Relaxed structures from a DFT study of HfCl4 adsorbed on bare GaSb(110)

They can include metastable forms and reference structures, such as a clean host or a free molecule. Learned potentials proposed many of the starting structures, and made any amorphous part.

A slab (Cl4Ga30HfSb30), relaxed in r2SCAN+rVV10 with the first 24 atoms held:
65
Lattice="12.9496 0 0 0 12.209 0 0 0 30" pbc="T T F"
Sb 2.157 4.775 5.002
Sb 6.475 4.777 5
Sb 10.793 4.775 5.002
Sb 2.159 10.876 5
Sb 6.475 10.875 5.001
Sb 10.791 10.876 5
Ga 0 3.484 5.759
Ga 4.317 3.487 5.758
Ga 8.633 3.487 5.758
Ga 0 9.585 5.756
Ga 4.316 9.586 5.758
Ga 8.633 9.586 5.758
Sb 0 1.48 7.437
Sb 4.318 1.482 7.436
Sb 8.632 1.482 7.436
Ga 2.156 6.043 7.356
Ga 6.475 6.041 7.355
Ga 10.794 6.043 7.356
Sb 0 7.59 7.443
Sb 4.316 7.584 7.438
Sb 8.634 7.584 7.438
Ga 2.16 12.147 7.351
Ga 6.475 12.145 7.352
Ga 10.789 12.147 7.351
Ga 0.002 3.025 9.594
Ga 4.316 3.034 9.596
Ga 8.641 3.058 9.559
Sb 2.155 4.574 9.591
Sb 6.473 4.586 9.587
Sb 10.804 4.582 9.592
Ga 4.295 9.141 9.584
Ga 8.647 9.144 9.583
Ga 12.944 9.126 9.607
Sb 2.146 10.687 9.589
Sb 6.468 10.665 9.572
Sb 10.798 10.688 9.591
Ga 6.496 0.021 11.716
Sb 8.65 1.528 11.691
Sb 4.298 7.563 11.716
Sb 8.645 7.555 11.711
Sb 0.005 1.486 11.758
Sb 4.31 1.508 11.764
Ga 2.143 6.006 11.847
Ga 6.466 6.033 11.836
Sb 12.935 7.553 11.751
Ga 2.166 12.147 11.822
Ga 10.783 12.166 11.816
Ga 10.788 5.978 11.876
Ga 4.21 9.517 13.436
Ga 8.81 9.524 13.399
Ga 0.017 9.574 13.402
Ga 12.924 3.474 13.469
Ga 8.549 3.33 13.594
Ga 4.328 3.444 13.552
Sb 6.514 10.716 13.935
Sb 10.738 4.708 14.224
Sb 2.139 4.764 14.206
Sb 6.466 4.83 14.175
Sb 2.136 10.901 14.2
Sb 10.848 10.914 14.198
Cl 8.165 1.468 15.391
Cl 4.623 1.911 15.986
Hf 6.233 0.231 16.346
Cl 4.74 10.729 16.963
Cl 7.332 0.228 18.387

A slab (Cl4Ga30HfSb30), relaxed in r2SCAN+rVV10 with the first 24 atoms held:
65
Lattice="12.9496 0 0 0 12.209 0 0 0 30" pbc="T T F"
Sb 2.157 4.775 5.002
Sb 6.475 4.777 5
Sb 10.793 4.775 5.002
Sb 2.159 10.876 5
Sb 6.475 10.875 5.001
Sb 10.791 10.876 5
Ga 0 3.484 5.759
Ga 4.317 3.487 5.758
Ga 8.633 3.487 5.758
Ga 0 9.585 5.756
Ga 4.316 9.586 5.758
Ga 8.633 9.586 5.758
Sb 0 1.48 7.437
Sb 4.318 1.482 7.436
Sb 8.632 1.482 7.436
Ga 2.156 6.043 7.356
Ga 6.475 6.041 7.355
Ga 10.794 6.043 7.356
Sb 0 7.59 7.443
Sb 4.316 7.584 7.438
Sb 8.634 7.584 7.438
Ga 2.16 12.147 7.351
Ga 6.475 12.145 7.352
Ga 10.789 12.147 7.351
Ga 0.017 3.042 9.579
Ga 4.299 3.044 9.579
Ga 8.633 3.069 9.56
Sb 2.158 4.601 9.592
Sb 6.457 4.58 9.588
Sb 10.809 4.58 9.588
Ga 4.318 9.13 9.598
Ga 8.633 9.108 9.615
Ga 12.948 9.134 9.603
Sb 2.159 10.675 9.592
Sb 6.478 10.667 9.572
Sb 10.787 10.67 9.572
Ga 6.482 0.013 11.723
Ga 10.785 0.012 11.725
Sb 0.016 1.502 11.731
Sb 4.302 1.503 11.731
Sb 8.634 1.53 11.687
Sb 8.634 7.484 11.723
Ga 2.158 6.05 11.844
Sb 4.334 7.576 11.759
Sb 12.932 7.576 11.762
Ga 2.159 12.145 11.816
Ga 6.465 5.97 11.873
Ga 10.803 5.968 11.874
Ga 4.319 3.478 13.45
Ga 12.948 3.477 13.45
Ga 8.634 9.389 13.486
Ga 0.044 9.554 13.476
Ga 4.272 9.553 13.473
Ga 8.633 3.331 13.582
Sb 6.506 10.86 13.975
Sb 10.76 10.862 13.979
Sb 6.482 4.728 14.234
Sb 10.784 4.726 14.234
Sb 2.158 4.774 14.191
Sb 2.159 10.92 14.214
Cl 8.624 1.373 15.643
Cl 8.632 8.785 15.97
Hf 8.625 11.265 16.326
Cl 6.852 11.306 17.812
Cl 10.396 11.318 17.814

A slab (Cl4Ga30HfSb30), relaxed in r2SCAN+rVV10 with the first 24 atoms held:
65
Lattice="12.9496 0 0 0 12.209 0 0 0 30" pbc="T T F"
Sb 2.157 4.775 5.002
Sb 6.475 4.777 5
Sb 10.793 4.775 5.002
Sb 2.159 10.876 5
Sb 6.475 10.875 5.001
Sb 10.791 10.876 5
Ga 0 3.484 5.759
Ga 4.317 3.487 5.758
Ga 8.633 3.487 5.758
Ga 0 9.585 5.756
Ga 4.316 9.586 5.758
Ga 8.633 9.586 5.758
Sb 0 1.48 7.437
Sb 4.318 1.482 7.436
Sb 8.632 1.482 7.436
Ga 2.156 6.043 7.356
Ga 6.475 6.041 7.355
Ga 10.794 6.043 7.356
Sb 0 7.59 7.443
Sb 4.316 7.584 7.438
Sb 8.634 7.584 7.438
Ga 2.16 12.147 7.351
Ga 6.475 12.145 7.352
Ga 10.789 12.147 7.351
Ga 0.003 3.029 9.593
Ga 4.314 3.03 9.593
Ga 8.633 3.045 9.574
Sb 2.158 4.576 9.59
Sb 6.474 4.577 9.588
Sb 10.793 4.577 9.588
Ga 4.326 9.137 9.583
Ga 8.633 9.139 9.591
Ga 12.941 9.142 9.588
Sb 2.16 10.673 9.59
Sb 6.477 10.687 9.586
Sb 10.788 10.689 9.586
Sb 8.633 1.499 11.718
Sb 4.324 7.578 11.707
Sb 12.942 7.578 11.709
Sb 4.332 1.489 11.761
Sb 12.935 1.488 11.762
Ga 2.158 6.047 11.818
Ga 6.479 6.041 11.821
Ga 10.788 6.041 11.821
Sb 8.633 7.597 11.751
Ga 2.159 12.187 11.788
Ga 6.494 12.151 11.818
Ga 10.772 12.151 11.819
Ga 4.322 3.506 13.434
Ga 8.633 3.485 13.413
Ga 12.944 3.505 13.434
Ga 8.633 9.604 13.437
Ga 4.385 9.462 13.521
Ga 12.882 9.462 13.523
Sb 2.159 10.804 14.113
Sb 2.158 4.795 14.182
Sb 6.486 4.785 14.183
Sb 10.78 4.784 14.183
Sb 6.483 10.918 14.168
Sb 10.783 10.918 14.168
Cl 4.359 8.041 15.655
Cl 12.908 8.043 15.658
Hf 2.16 8.67 16.414
Cl 2.16 6.928 17.944
Cl 2.162 10.396 17.93
